Relaxed surfaces of TaTe4 (P4/ncc)

Miller indices refer to the conventional cell with roughly a = 9.3 Å, c = 20.9 Å. A slab's termination, or an adsorbate's site, needn't be the most stable one. Unless it was free, the lattice is the bulk crystal's, which may come from another functional.

A (001) slab (12 Ta and 48 Te atoms), relaxed in r2SCAN+rVV10:
60
Lattice="9.2719 0 0 0 9.2719 0 0 0 34.9732" pbc="T T F"
Ta 2.318 2.318 8.037
Te 5.978 5.109 8.747
Te 8.799 5.978 8.747
Te 5.109 7.93 8.747
Te 7.93 8.799 8.747
Te 4.769 1.668 8.968
Te 9.139 2.968 8.968
Te 2.968 4.769 8.968
Te 1.668 9.139 8.968
Ta 2.318 2.318 10.625
Ta 6.954 6.954 10.809
Te 7.713 4.715 12.342
Te 4.715 6.195 12.342
Te 9.193 7.713 12.342
Te 6.195 9.193 12.342
Te 3.256 0.27 12.434
Te 0.27 1.38 12.434
Te 4.366 3.256 12.434
Te 1.38 4.366 12.434
Ta 6.954 6.954 14.061
Ta 2.318 2.318 14.368
Te 6.066 4.789 15.717
Te 9.119 6.066 15.717
Te 4.789 7.842 15.717
Te 7.842 9.119 15.717
Te 1.51 0.109 15.89
Te 4.527 1.51 15.89
Te 0.109 3.126 15.89
Te 3.126 4.527 15.89
Ta 6.954 6.954 17.351
Ta 2.318 2.318 17.622
Te 7.762 4.745 19.083
Te 4.745 6.145 19.083
Te 9.163 7.762 19.083
Te 6.145 9.163 19.083
Te 3.206 0.153 19.256
Te 0.153 1.43 19.256
Te 4.483 3.206 19.256
Te 1.43 4.483 19.256
Ta 6.954 6.954 20.606
Ta 2.318 2.318 20.912
Te 6.016 4.906 22.54
Te 9.002 6.016 22.54
Te 4.906 7.892 22.54
Te 7.892 9.002 22.54
Te 1.559 0.079 22.631
Te 4.557 1.559 22.631
Te 0.079 3.077 22.631
Te 3.077 4.557 22.631
Ta 2.318 2.318 24.165
Ta 6.954 6.954 24.348
Te 6.304 0.133 26.005
Te 7.604 4.503 26.005
Te 4.503 6.304 26.005
Te 0.133 7.604 26.005
Te 3.294 0.473 26.226
Te 0.473 1.342 26.226
Te 4.163 3.294 26.226
Te 1.342 4.163 26.226
Ta 6.954 6.954 26.937

A (001) slab (24 Ta and 96 Te atoms), relaxed in r2SCAN+rVV10:
120
Lattice="9.2719 0 0 0 9.2719 0 0 0 55.6343" pbc="T T F"
Ta 2.318 2.318 8.034
Te 5.988 5.109 8.76
Te 8.799 5.988 8.76
Te 5.109 7.92 8.76
Te 7.92 8.799 8.76
Te 4.767 1.665 8.969
Te 9.141 2.971 8.969
Te 2.971 4.767 8.969
Te 1.665 9.141 8.969
Ta 2.318 2.318 10.623
Ta 6.954 6.954 10.832
Te 7.721 4.701 12.343
Te 4.701 6.187 12.343
Te 9.207 7.721 12.343
Te 6.187 9.207 12.343
Te 3.259 0.275 12.441
Te 0.275 1.377 12.441
Te 4.361 3.259 12.441
Te 1.377 4.361 12.441
Ta 6.954 6.954 14.016
Ta 2.318 2.318 14.391
Te 6.099 4.746 15.703
Te 9.162 6.099 15.703
Te 4.746 7.809 15.703
Te 7.809 9.162 15.703
Te 1.47 0.12 15.902
Te 4.516 1.47 15.902
Te 0.12 3.166 15.902
Te 3.166 4.516 15.902
Ta 6.954 6.954 17.189
Ta 2.318 2.318 17.631
Te 3.136 0.092 19.237
Te 0.092 1.5 19.237
Te 4.544 3.136 19.237
Te 1.5 4.544 19.237
Te 7.82 4.952 19.218
Te 4.952 6.088 19.218
Te 8.956 7.82 19.218
Te 6.088 8.956 19.218
Ta 2.318 2.318 20.845
Ta 6.954 6.954 21.243
Te 1.465 0.119 22.574
Te 4.517 1.465 22.574
Te 0.119 3.171 22.574
Te 3.171 4.517 22.574
Te 6.103 4.74 22.723
Te 9.168 6.103 22.723
Te 4.74 7.805 22.723
Te 7.805 9.168 22.723
Ta 2.318 2.318 24.077
Ta 6.954 6.954 24.404
Te 3.217 0.326 26.086
Te 0.326 1.419 26.086
Te 4.31 3.217 26.086
Te 1.419 4.31 26.086
Te 7.736 4.693 26.058
Te 4.693 6.172 26.058
Te 9.215 7.736 26.058
Te 6.172 9.215 26.058
Ta 6.954 6.954 27.529
Ta 2.318 2.318 28.106
Te 6.055 4.962 29.549
Te 8.946 6.055 29.549
Te 4.962 7.853 29.549
Te 7.853 8.946 29.549
Te 1.536 0.057 29.576
Te 4.579 1.536 29.576
Te 0.057 3.1 29.576
Te 3.1 4.579 29.576
Ta 2.318 2.318 31.23
Ta 6.954 6.954 31.557
Te 3.169 0.104 32.911
Te 0.104 1.467 32.911
Te 4.532 3.169 32.911
Te 1.467 4.532 32.911
Te 7.807 4.755 33.06
Te 4.755 6.101 33.06
Te 9.153 7.807 33.06
Te 6.101 9.153 33.06
Ta 2.318 2.318 34.392
Ta 6.954 6.954 34.789
Te 1.452 0.316 36.416
Te 4.32 1.452 36.416
Te 0.316 3.184 36.416
Te 3.184 4.32 36.416
Te 6.136 4.728 36.398
Te 9.18 6.136 36.398
Te 4.728 7.772 36.398
Te 7.772 9.18 36.398
Ta 6.954 6.954 38.003
Ta 2.318 2.318 38.445
Te 7.802 4.755 39.732
Te 4.755 6.106 39.732
Te 9.152 7.802 39.732
Te 6.106 9.152 39.732
Te 3.173 0.11 39.931
Te 0.11 1.463 39.931
Te 4.526 3.173 39.931
Te 1.463 4.526 39.931
Ta 6.954 6.954 41.243
Ta 2.318 2.318 41.619
Te 6.013 4.911 43.193
Te 8.997 6.013 43.193
Te 4.911 7.895 43.193
Te 7.895 8.997 43.193
Te 1.551 0.065 43.291
Te 4.571 1.551 43.291
Te 0.065 3.085 43.291
Te 3.085 4.571 43.291
Ta 2.318 2.318 44.802
Ta 6.954 6.954 45.011
Te 6.301 0.131 46.666
Te 7.607 4.505 46.666
Te 4.505 6.301 46.666
Te 0.131 7.607 46.666
Te 3.284 0.473 46.874
Te 0.473 1.352 46.874
Te 4.163 3.284 46.874
Te 1.352 4.163 46.874
Ta 6.954 6.954 47.6

A (110) slab (24 Ta and 96 Te atoms), relaxed in r2SCAN+rVV10:
120
Lattice="13.1124 0 0 0 20.6611 0 0 0 25.8031" pbc="T T F"
Te 0.59 0.053 7.421
Te 5.966 10.278 7.421
Te 12.522 10.383 7.421
Te 7.146 20.608 7.421
Te 12.3 3.44 7.471
Te 7.369 6.89 7.471
Te 0.812 13.771 7.471
Te 5.744 17.221 7.471
Te 5.707 3.428 7.872
Te 0.849 6.903 7.872
Te 7.405 13.758 7.872
Te 12.264 17.233 7.872
Te 1.867 3.396 8.361
Te 4.689 6.934 8.361
Te 11.245 13.727 8.361
Te 8.424 17.265 8.361
Te 10.973 0.048 8.583
Te 8.695 10.282 8.583
Te 2.139 10.379 8.583
Te 4.417 20.613 8.583
Te 8.691 3.414 8.912
Te 10.977 6.916 8.912
Te 4.421 13.745 8.912
Te 2.135 17.247 8.912
Ta 6.597 1.394 9.726
Ta 13.065 1.735 9.68
Ta 6.603 8.596 9.68
Ta 13.071 8.936 9.726
Ta 6.515 11.725 9.726
Ta 0.047 12.065 9.68
Ta 6.509 18.926 9.68
Ta 0.041 19.267 9.726
Ta 13.03 4.891 9.753
Ta 6.638 5.439 9.753
Ta 0.082 15.222 9.753
Ta 6.474 15.77 9.753
Te 4.414 3.455 10.266
Te 2.142 6.876 10.266
Te 8.698 13.785 10.266
Te 10.971 17.206 10.266
Te 2.208 0.136 10.594
Te 4.348 10.194 10.594
Te 10.904 10.467 10.594
Te 8.765 20.525 10.594
Te 10.916 3.358 10.778
Te 8.753 6.972 10.778
Te 2.196 13.689 10.778
Te 4.36 17.303 10.778
Te 7.436 3.405 11.708
Te 12.233 6.926 11.708
Te 5.677 13.735 11.708
Te 0.879 17.256 11.708
Te 1.024 3.399 11.849
Te 5.532 6.932 11.849
Te 12.088 13.729 11.849
Te 7.581 17.262 11.849
Te 12.111 0.04 11.875
Te 7.558 10.291 11.875
Te 1.002 10.37 11.875
Te 5.554 20.621 11.875
Te 7.558 0.04 13.928
Te 12.111 10.291 13.928
Te 5.554 10.37 13.928
Te 1.002 20.621 13.928
Te 5.532 3.399 13.954
Te 1.024 6.932 13.954
Te 7.581 13.729 13.954
Te 12.088 17.262 13.954
Te 12.233 3.405 14.095
Te 7.436 6.926 14.095
Te 0.879 13.735 14.095
Te 5.677 17.256 14.095
Te 8.753 3.358 15.025
Te 10.916 6.972 15.025
Te 4.36 13.689 15.025
Te 2.196 17.303 15.025
Te 4.348 0.136 15.209
Te 2.208 10.194 15.209
Te 8.765 10.467 15.209
Te 10.904 20.525 15.209
Te 2.142 3.455 15.537
Te 4.414 6.876 15.537
Te 10.971 13.785 15.537
Te 8.698 17.206 15.537
Ta 6.638 4.891 16.05
Ta 13.03 5.439 16.05
Ta 6.474 15.222 16.05
Ta 0.082 15.77 16.05
Ta 13.071 1.394 16.078
Ta 6.603 1.735 16.124
Ta 13.065 8.596 16.124
Ta 6.597 8.936 16.078
Ta 0.041 11.725 16.078
Ta 6.509 12.065 16.124
Ta 0.047 18.926 16.124
Ta 6.515 19.267 16.078
Te 10.977 3.414 16.891
Te 8.691 6.916 16.891
Te 2.135 13.745 16.891
Te 4.421 17.247 16.891
Te 8.695 0.048 17.22
Te 10.973 10.282 17.22
Te 4.417 10.379 17.22
Te 2.139 20.613 17.22
Te 4.689 3.396 17.442
Te 1.867 6.934 17.442
Te 8.424 13.727 17.442
Te 11.245 17.265 17.442
Te 0.849 3.428 17.931
Te 5.707 6.903 17.931
Te 12.264 13.758 17.931
Te 7.405 17.233 17.931
Te 7.369 3.44 18.332
Te 12.3 6.89 18.332
Te 5.744 13.771 18.332
Te 0.812 17.221 18.332
Te 5.966 0.053 18.382
Te 0.59 10.278 18.382
Te 7.146 10.383 18.382
Te 12.522 20.608 18.382

A (102) slab (24 Ta and 96 Te atoms), relaxed in r2SCAN+rVV10:
120
Lattice="9.2719 0 0 0 27.7624 0 0 0 28.5023" pbc="T T F"
Te 5.173 0.354 6.952
Te 8.735 14.235 6.952
Te 7.564 4.493 7.399
Te 6.344 18.374 7.399
Te 6.17 13.38 7.529
Te 7.738 27.261 7.529
Te 4.987 3.981 8.128
Te 8.921 17.862 8.128
Ta 6.857 1.932 8.338
Ta 7.051 15.813 8.338
Te 2.831 7.793 8.496
Te 1.805 21.674 8.496
Te 3.104 12.363 8.595
Te 1.532 26.244 8.595
Te 0.062 8.046 8.652
Te 4.574 21.927 8.652
Ta 1.888 10.083 9.635
Ta 2.748 23.964 9.635
Te 9.198 2.491 9.691
Te 9.143 11.828 9.702
Te 4.71 16.372 9.691
Te 4.765 25.709 9.702
Te 6.028 7.094 9.772
Te 7.88 20.976 9.772
Ta 6.957 4.417 10.251
Ta 6.951 18.298 10.251
Te 4.455 10.748 10.61
Te 0.181 24.63 10.61
Te 3.199 1.343 10.718
Te 1.437 15.224 10.718
Te 9.24 6.105 10.795
Te 4.667 19.986 10.795
Te 6.047 1.659 10.895
Te 7.861 15.54 10.895
Ta 2.229 12.499 11.359
Ta 2.407 26.38 11.359
Te 0.15 0.444 11.745
Te 4.658 5.26 11.74
Te 4.486 14.325 11.745
Te 9.25 19.141 11.74
Te 7.788 9.508 12.298
Te 1.506 9.713 12.267
Te 6.12 23.389 12.298
Te 3.13 23.594 12.267
Ta 6.989 6.697 12.375
Ta 6.919 20.578 12.375
Te 7.793 4.085 13.001
Te 5.017 8.872 13.019
Te 6.115 17.966 13.001
Te 8.891 22.753 13.019
Te 0.063 13.188 13.108
Te 4.573 27.069 13.108
Te 1.551 3.846 13.278
Te 3.085 17.727 13.278
Ta 2.346 0.988 13.386
Ta 2.29 14.869 13.386
Te 4.299 3.199 13.973
Te 0.337 17.08 13.973
Te 3.182 12.305 14.099
Te 1.454 26.187 14.099
Te 6.09 12.254 14.404
Te 7.818 26.135 14.404
Te 8.935 7.479 14.529
Te 4.972 21.36 14.529
Ta 6.982 9.69 15.116
Ta 6.926 23.571 15.116
Te 6.187 6.832 15.224
Te 7.721 20.713 15.224
Te 9.209 11.372 15.394
Te 4.699 25.253 15.394
Te 0.381 1.806 15.483
Te 3.157 6.593 15.501
Te 4.255 15.688 15.483
Te 1.479 20.474 15.501
Ta 2.353 3.981 16.127
Ta 2.283 17.862 16.127
Te 6.142 0.965 16.235
Te 3.152 1.171 16.204
Te 7.766 14.846 16.235
Te 1.484 15.052 16.204
Te 0.022 5.418 16.762
Te 4.786 10.234 16.757
Te 4.614 19.299 16.762
Te 9.122 24.115 16.757
Ta 7.043 12.06 17.143
Ta 6.865 25.942 17.143
Te 1.411 9.019 17.607
Te 3.225 22.9 17.607
Te 4.605 4.573 17.707
Te 0.031 18.454 17.707
Te 7.835 9.335 17.785
Te 6.073 23.216 17.785
Te 4.817 13.811 17.893
Te 9.091 27.692 17.893
Ta 2.321 6.261 18.251
Ta 2.315 20.142 18.251
Te 1.392 3.584 18.73
Te 3.244 17.465 18.73
Te 4.562 8.187 18.811
Te 0.129 12.731 18.8
Te 0.074 22.068 18.811
Te 4.507 26.613 18.8
Ta 6.523 0.595 18.867
Ta 7.384 14.477 18.867
Te 4.698 2.632 19.85
Te 9.21 16.513 19.85
Te 6.168 12.197 19.908
Te 7.74 26.078 19.908
Te 7.467 2.885 20.006
Te 6.441 16.766 20.006
Ta 2.221 8.746 20.165
Ta 2.415 22.628 20.165
Te 0.351 6.697 20.374
Te 4.285 20.578 20.374
Te 3.102 11.179 20.974
Te 1.534 25.06 20.974
Te 2.928 6.186 21.104
Te 1.708 20.067 21.104
Te 0.537 10.324 21.551
Te 4.099 24.205 21.551

A (113) slab (36 Ta and 144 Te atoms), relaxed in r2SCAN+rVV10 with the first 60 atoms held:
180
Lattice="13.1124 0 0 6.5562 28.526 0 0 0 28.0408" pbc="T T F"
Te 8.597 2.656 12.199
Te 15.153 21.688 12.212
Te 15.286 11.995 12.292
Te 2.154 2.446 12.372
Te 8.73 12.094 12.386
Te 5.513 16.653 12.431
Te 8.71 21.524 12.43
Te 18.711 26.156 12.399
Te 12.34 7.104 12.549
Te 5.513 7.205 12.489
Te 12.34 16.598 12.536
Te 12.155 26.255 12.493
Ta 13.112 4.23 12.631
Ta 13.112 13.729 12.621
Ta 6.556 23.438 12.813
Ta 6.556 13.973 12.854
Ta 6.556 4.656 13.036
Ta 13.112 23.683 13.045
Te 5.784 1.781 13.117
Te 12.34 20.813 13.131
Te 12.07 1.68 13.177
Te 12.155 11.156 13.173
Te 8.71 15.887 13.236
Te 5.513 20.758 13.235
Te 8.71 6.439 13.294
Te 5.599 11.255 13.267
Te 8.73 25.318 13.28
Te 15.286 25.417 13.374
Te 2.041 6.229 13.468
Te 15.153 15.724 13.454
Te 11.072 5.164 14.587
Te 11.072 14.659 14.573
Te 4.402 14.449 14.747
Te 17.495 23.998 14.667
Te 7.599 0.13 14.806
Te 4.402 5.001 14.805
Te 7.513 9.633 14.773
Te 10.939 24.097 14.761
Te 0.772 0.075 14.91
Te 14.07 9.732 14.868
Te 7.328 19.107 14.924
Te 14.155 19.208 14.863
Ta 6.556 16.233 15.005
Ta 6.556 25.731 14.995
Ta 6.556 6.915 15.187
Ta 13.112 25.976 15.228
Ta 13.112 7.16 15.42
Ta 13.112 16.658 15.41
Te 13.885 4.29 15.505
Te 13.885 13.784 15.491
Te 7.513 23.159 15.548
Te 7.599 4.235 15.61
Te 7.599 13.683 15.552
Te 14.07 23.258 15.642
Te 10.958 27.89 15.61
Te 4.383 8.794 15.654
Te 10.939 8.893 15.748
Te 10.958 18.442 15.668
Te 4.516 18.232 15.842
Te 17.628 27.726 15.828
Te 7.708 7.515 6.834
Te 7.694 17.063 6.776
Te 7.745 26.533 6.766
Te 14.341 7.401 6.86
Te 14.41 16.8 6.855
Te 14.575 26.243 6.98
Te 5.054 16.657 7.399
Te 18.235 26.058 7.423
Te 5.907 1.924 7.498
Te 5.1 7.061 7.538
Te 12.577 2.206 7.639
Te 12.442 11.468 7.628
Te 12.362 20.902 7.556
Te 6.025 11.745 7.695
Te 6.067 21.269 7.685
Te 12.338 15.668 8.234
Te 12.334 25.245 8.19
Te 8.712 1.321 8.413
Te 12.375 6.239 8.37
Te 15.217 20.346 8.432
Ta 6.439 9.201 8.519
Te 15.254 10.871 8.525
Ta 6.43 18.72 8.492
Ta 13.118 28.005 8.49
Ta 19.561 28.179 8.467
Te 2.159 1.346 8.556
Ta 13.077 18.485 8.556
Ta 13.122 9.046 8.651
Te 8.709 10.904 8.654
Te 8.736 20.366 8.686
Te 14.084 14.111 10.022
Te 10.841 0.142 10.081
Te 1.096 4.625 10.095
Te 7.172 4.602 10.117
Te 7.192 14.312 10.078
Te 17.398 19.25 10.121
Te 7.279 23.77 10.079
Te 10.885 28.459 10.073
Te 10.88 9.483 10.19
Te 4.315 9.73 10.174
Te 10.864 18.871 10.186
Te 13.926 23.55 10.211
Ta 6.577 1.712 10.298
Ta 13.083 20.709 10.326
Ta 13.117 1.987 10.511
Ta 13.104 11.425 10.476
Ta 6.594 11.6 10.605
Ta 6.591 21.089 10.6
Te 10.94 3.891 10.82
Te 4.521 13.5 10.847
Te 17.648 23.025 10.796
Te 4.606 3.795 10.947
Te 10.904 13.322 10.865
Te 7.528 27.736 10.946
Te 7.485 8.76 10.998
Te 14.253 18.171 11.016
Te 7.457 18.251 10.982
Te 14.208 27.663 10.995
Te 14.236 8.755 11.096
Te 11.022 22.75 11.052
Te 11.989 12.133 16.945
Te 11.972 2.718 17.025
Te 5.628 12.128 17.043
Te 5.46 21.752 17.046
Te 8.646 26.664 16.988
Te 5.655 2.638 17.059
Te 8.507 17.093 17.094
Te 12.141 21.678 17.095
Te 8.591 7.388 17.194
Te 2.208 7.566 17.176
Te 15.285 16.997 17.22
Te 15.133 26.389 17.244
Ta 6.518 9.288 17.436
Ta 13.078 28.326 17.441
Ta 13.108 18.901 17.529
Ta 13.121 9.463 17.565
Ta 13.141 0.179 17.715
Ta 6.535 19.176 17.743
Te 18.855 25.865 17.83
Te 8.827 1.638 17.92
Te 2.248 2.017 17.855
Te 8.797 11.158 17.867
Te 15.344 11.405 17.851
Te 5.94 16.286 17.924
Te 12.016 16.263 17.946
Te 5.92 6.576 17.963
Te 12.141 6.777 18.019
Te 15.384 20.746 17.96
Te 8.783 20.955 17.967
Te 12.39 25.644 17.962
Te 4.376 0.522 19.355
Te 4.403 9.984 19.387
Ta 13.103 11.842 19.389
Ta 6.682 2.168 19.549
Ta 13.148 2.403 19.485
Te 10.971 10.018 19.516
Ta 6.674 11.687 19.522
Te 10.953 19.542 19.485
Te 11.008 0.542 19.609
Te 17.513 19.567 19.628
Ta 13.22 21.235 19.574
Ta 6.551 21.409 19.551
Te 13.85 14.649 19.671
Te 13.887 5.22 19.807
Te 7.334 24.169 19.851
Te 7.088 9.143 20.345
Te 13.782 9.42 20.413
Te 13.648 18.682 20.401
Te 13.602 28.145 20.356
Te 8.012 13.827 20.503
Te 7.206 18.964 20.542
Te 7.306 28.512 20.485
Te 8.059 4.231 20.641
Te 14.546 23.356 20.618
Te 18.206 23.171 21.06
Te 11.815 4.088 21.186
Te 5.405 13.373 21.207
Te 11.884 13.487 21.181
Te 5.419 3.825 21.265
Te 11.923 22.881 21.275

A (100) slab (24 Ta and 96 Te atoms), relaxed in r2SCAN+rVV10:
120
Lattice="9.2719 0 0 0 20.6611 0 0 0 33.329" pbc="T T F"
Te 7.407 3.433 7.548
Te 6.501 13.764 7.548
Te 6.462 0 7.557
Te 7.446 10.33 7.557
Te 6.301 6.877 7.823
Te 7.607 17.208 7.823
Te 8.999 0.06 8.588
Te 4.901 3.373 8.642
Te 8.877 6.879 8.634
Te 4.909 10.391 8.588
Te 9.007 13.704 8.642
Te 5.03 17.209 8.634
Ta 6.969 1.721 9.804
Ta 6.939 12.051 9.804
Ta 6.965 4.919 9.88
Ta 6.946 8.835 9.869
Ta 6.942 15.25 9.88
Ta 6.961 19.166 9.869
Te 4.726 0.047 10.545
Te 9.227 3.386 10.512
Te 9.181 10.378 10.545
Te 4.681 13.717 10.512
Te 4.879 6.876 10.632
Te 9.029 17.207 10.632
Te 7.793 6.888 11.914
Te 6.114 17.218 11.914
Te 7.818 0.052 12.03
Te 1.42 6.921 12.045
Te 6.089 10.382 12.03
Te 3.216 17.251 12.045
Te 6.166 3.375 12.067
Te 3.21 10.263 12.077
Te 7.742 13.705 12.067
Te 1.426 20.593 12.077
Te 3.243 3.433 12.298
Te 1.393 13.764 12.298
Te 0.32 3.413 13.463
Te 4.523 6.924 13.548
Te 0.108 10.281 13.46
Te 4.316 13.744 13.463
Te 0.113 17.254 13.548
Te 4.528 20.612 13.46
Ta 2.314 1.417 14.301
Ta 2.275 5.452 14.303
Ta 2.288 8.585 14.294
Ta 2.322 11.748 14.301
Ta 2.36 15.783 14.303
Ta 2.348 18.915 14.294
Te 0.036 6.931 15.133
Te 4.6 17.262 15.133
Te 4.283 3.445 15.22
Te 4.508 10.248 15.188
Te 0.353 13.775 15.22
Te 0.128 20.578 15.188
Te 1.415 3.431 16.307
Te 3.221 13.761 16.307
Te 3.085 6.932 16.541
Te 1.46 10.262 16.512
Te 1.551 17.262 16.541
Te 3.176 20.593 16.512
Te 6.096 0.068 16.817
Te 7.721 3.399 16.788
Te 7.812 10.399 16.817
Te 6.187 13.729 16.788
Te 6.051 6.9 17.022
Te 7.857 17.23 17.022
Te 9.144 0.083 18.141
Te 8.919 6.886 18.109
Te 4.764 10.414 18.141
Te 4.989 17.217 18.109
Te 4.672 3.399 18.196
Te 9.236 13.73 18.196
Ta 6.924 1.746 19.035
Ta 6.911 4.879 19.026
Ta 6.95 8.913 19.028
Ta 6.984 12.076 19.035
Ta 6.996 15.209 19.026
Ta 6.958 19.244 19.028
Te 9.159 3.407 19.781
Te 4.749 13.737 19.781
Te 4.744 0.05 19.869
Te 4.956 6.917 19.866
Te 9.164 10.38 19.869
Te 8.952 17.248 19.866
Te 7.879 6.897 21.031
Te 6.029 17.228 21.031
Te 7.845 0.068 21.252
Te 6.056 3.41 21.284
Te 1.53 6.956 21.262
Te 3.182 10.279 21.299
Te 6.062 10.398 21.252
Te 7.852 13.74 21.284
Te 3.106 17.286 21.262
Te 1.453 20.609 21.299
Te 3.157 3.443 21.415
Te 1.479 13.773 21.415
Te 0.243 3.454 22.697
Te 4.393 13.785 22.697
Te 4.591 6.944 22.817
Te 0.09 10.283 22.784
Te 0.045 17.275 22.817
Te 4.545 20.614 22.784
Ta 2.329 5.411 23.449
Ta 2.306 15.742 23.449
Ta 2.311 1.495 23.46
Ta 2.333 8.61 23.525
Ta 2.325 11.826 23.46
Ta 2.303 18.94 23.525
Te 4.241 3.452 24.695
Te 0.265 6.957 24.687
Te 4.363 10.27 24.741
Te 0.394 13.782 24.695
Te 4.371 17.288 24.687
Te 0.273 20.601 24.741
Te 1.665 3.453 25.506
Te 2.971 13.784 25.506
Te 2.81 0 25.772
Te 2.771 6.897 25.781
Te 1.826 10.331 25.772
Te 1.865 17.228 25.781

A (211) slab (36 Ta and 144 Te atoms), relaxed in r2SCAN+rVV10 with the first 90 atoms held:
180
Lattice="20.7325 0 0 -8.293 21.073 0 0 0 29.7629" pbc="T T F"
Te 4.802 19.406 11.826
Te 15.258 1.812 12.062
Te 11.624 1.96 12.105
Ta 3.11 10.986 12.111
Te 1.732 19.467 12.134
Ta 17.623 0.118 12.177
Te 9.022 8.978 12.207
Te 10.925 12.367 12.154
Te 7.57 12.399 12.314
Te 5.29 8.989 12.422
Te -1.418 5.473 12.508
Te 0.93 9.023 12.594
Te 16.245 5.535 12.815
Te -2.802 9.096 12.796
Ta 9.33 18.133 12.791
Ta 3.11 7.02 12.907
Te -5.491 16.056 12.902
Te -3.805 19.617 12.882
Te 11.51 16.129 13.104
Te -6.875 19.679 13.19
Te 7.15 16.164 13.275
Te 4.869 12.753 13.383
Ta 3.11 3.961 13.52
Te 1.514 12.785 13.544
Te 3.418 16.174 13.49
Te 9.109 2.119 13.593
Te 5.475 2.267 13.635
Te 10.708 5.685 13.564
Ta 9.33 14.167 13.587
Te 7.638 5.747 13.871
Ta 3.11 0.857 14.143
Te 0.745 2.354 14.068
Te 11.043 19.902 14.14
Te 17.843 2.234 14.164
Te 11.703 9.385 14.232
Ta 9.33 11.063 14.21
Te -3.588 12.909 14.16
Te 7.659 19.911 14.182
Te 13.79 12.941 14.32
Te 15.462 9.393 14.436
Te 3.197 9.435 14.645
Te 4.824 5.907 14.834
Ta 9.33 8.004 14.824
Te 6.956 9.506 14.836
Te 1.439 5.916 14.876
Te -2.81 16.463 14.926
Ta -5.183 17.964 14.939
Te -0.677 20.061 14.929
Te 2.707 20.052 14.887
Te 0.949 16.534 15.117
Te 9.417 16.576 15.327
Te 11.089 13.027 15.443
Te 13.176 16.584 15.531
Te 15.329 2.661 15.599
Ta 9.33 4.038 15.62
Te 13.836 6.066 15.623
Te 17.22 6.057 15.581
Te 7.734 13.059 15.603
Ta -5.183 14.906 15.553
Te 11.694 2.541 15.695
Te -3.492 20.221 15.892
Te 6.965 2.628 16.128
Ta 9.33 0.934 16.242
Te 3.331 2.776 16.17
Ta 15.549 11.802 16.176
Te 2.632 13.183 16.219
Te -6.561 20.283 16.199
Te 0.729 9.794 16.273
Te -0.723 13.215 16.38
Te -3.003 9.805 16.488
Te 11.021 6.289 16.573
Te 13.369 9.839 16.659
Te 7.952 6.351 16.881
Te 9.638 9.912 16.861
Ta 1.037 18.949 16.856
Te 8.634 20.433 16.948
Ta 15.549 7.836 16.972
Te 6.948 16.872 16.967
Te 3.217 16.945 17.169
Te -1.143 16.98 17.341
Te 5.565 20.495 17.255
Te -3.424 13.569 17.449
Ta 15.549 4.777 17.586
Te 2.415 6.501 17.629
Te 13.954 13.601 17.609
Te -4.875 16.99 17.555
Te 0.816 2.935 17.658
Te 17.914 3.083 17.701
Ta 1.037 14.983 17.652
Te -0.655 6.563 17.937
Te 12.826 4.561 7.402
Te 10.771 1.205 7.604
Te 10.148 4.983 7.604
Te -2.064 11.849 7.837
Te -3.217 8.286 8.183
Te 16.017 11.971 8.397
Te 13.803 8.131 8.494
Te 4.137 18.853 8.559
Te 3.12 15.273 8.859
Te 1.495 18.811 9.031
Te -0.731 15.194 9.136
Te 18.789 4.881 9.308
Ta 11.854 6.262 9.446
Te 17.754 1.297 9.567
Te 13.787 1.467 9.555
Ta 11.431 3.214 9.564
Te 16.065 4.91 9.644
Te 9.043 1.594 9.657
Te -0.905 8.592 9.826
Te 4.375 12.018 9.855
Ta -2.798 13.409 10.012
Ta 11.404 0.051 10.117
Te 1.524 12.103 10.081
Ta -3.158 10.324 10.193
Te 11.31 8.767 10.343
Te 2.739 8.602 10.545
Te 5.369 15.597 10.584
Te 10.715 19.18 10.662
Ta 17.59 7.183 10.772
Te 7.617 19.268 10.795
Te 9.702 5.197 10.892
Te 15.218 8.735 10.864
Ta 3.093 17.205 10.871
Te -3.231 15.897 11.025
Te 13.282 4.901 11.155
Te 8.969 15.757 11.225
Te 4.607 5.234 11.418
Te 20.014 1.697 11.527
Ta 17.651 3.251 11.524
Te 1.413 5.21 11.516
Te -1.19 12.008 11.549
Ta 3.109 14.072 11.474
Te 0.721 15.769 11.506
Te 3.236 1.864 11.574
Te -4.779 12.357 11.63
Te 8.926 13.612 18.133
Ta 15.521 1.644 18.239
Te 9.204 3.031 18.189
Te 13.158 3.198 18.236
Te 5.336 13.961 18.214
Te 2.733 20.759 18.247
Te 3.426 10.199 18.257
Ta 1.038 11.896 18.289
Te -0.46 20.734 18.345
Te 15.91 10.211 18.538
Te 11.597 21.067 18.608
Te 7.377 10.071 18.738
Ta 1.054 8.764 18.892
Te 9.661 17.233 18.899
Te -5.555 20.772 18.871
Te 17.262 6.7 18.968
Ta 7.289 18.785 18.991
Te 14.164 6.788 19.101
Te -1.223 10.372 19.179
Te 1.408 17.367 19.218
Te 13.569 17.201 19.42
Ta 1.035 4.845 19.646
Ta 7.305 15.645 19.57
Te 2.623 13.865 19.682
Ta 6.944 12.559 19.751
Te -0.229 13.95 19.908
Te 5.052 17.376 19.937
Te 3.396 3.301 20.106
Te 8.814 21.058 20.119
Ta 1.009 1.681 20.199
Te -1.347 3.428 20.208
Te 15.418 3.598 20.196
Ta -7.707 19.707 20.317
Te 14.383 0.014 20.455
Te 4.878 10.775 20.627
Te 2.651 7.157 20.732
Te 1.026 10.695 20.904
Te 0.01 7.116 21.204
Te 11.076 17.837 21.269
Te 8.862 13.997 21.366
Te 7.364 17.683 21.58
Te 6.211 14.12 21.926
Te 1.668 3.69 22.158
Te -6.002 20.986 22.159
Te 20.346 0.334 22.361
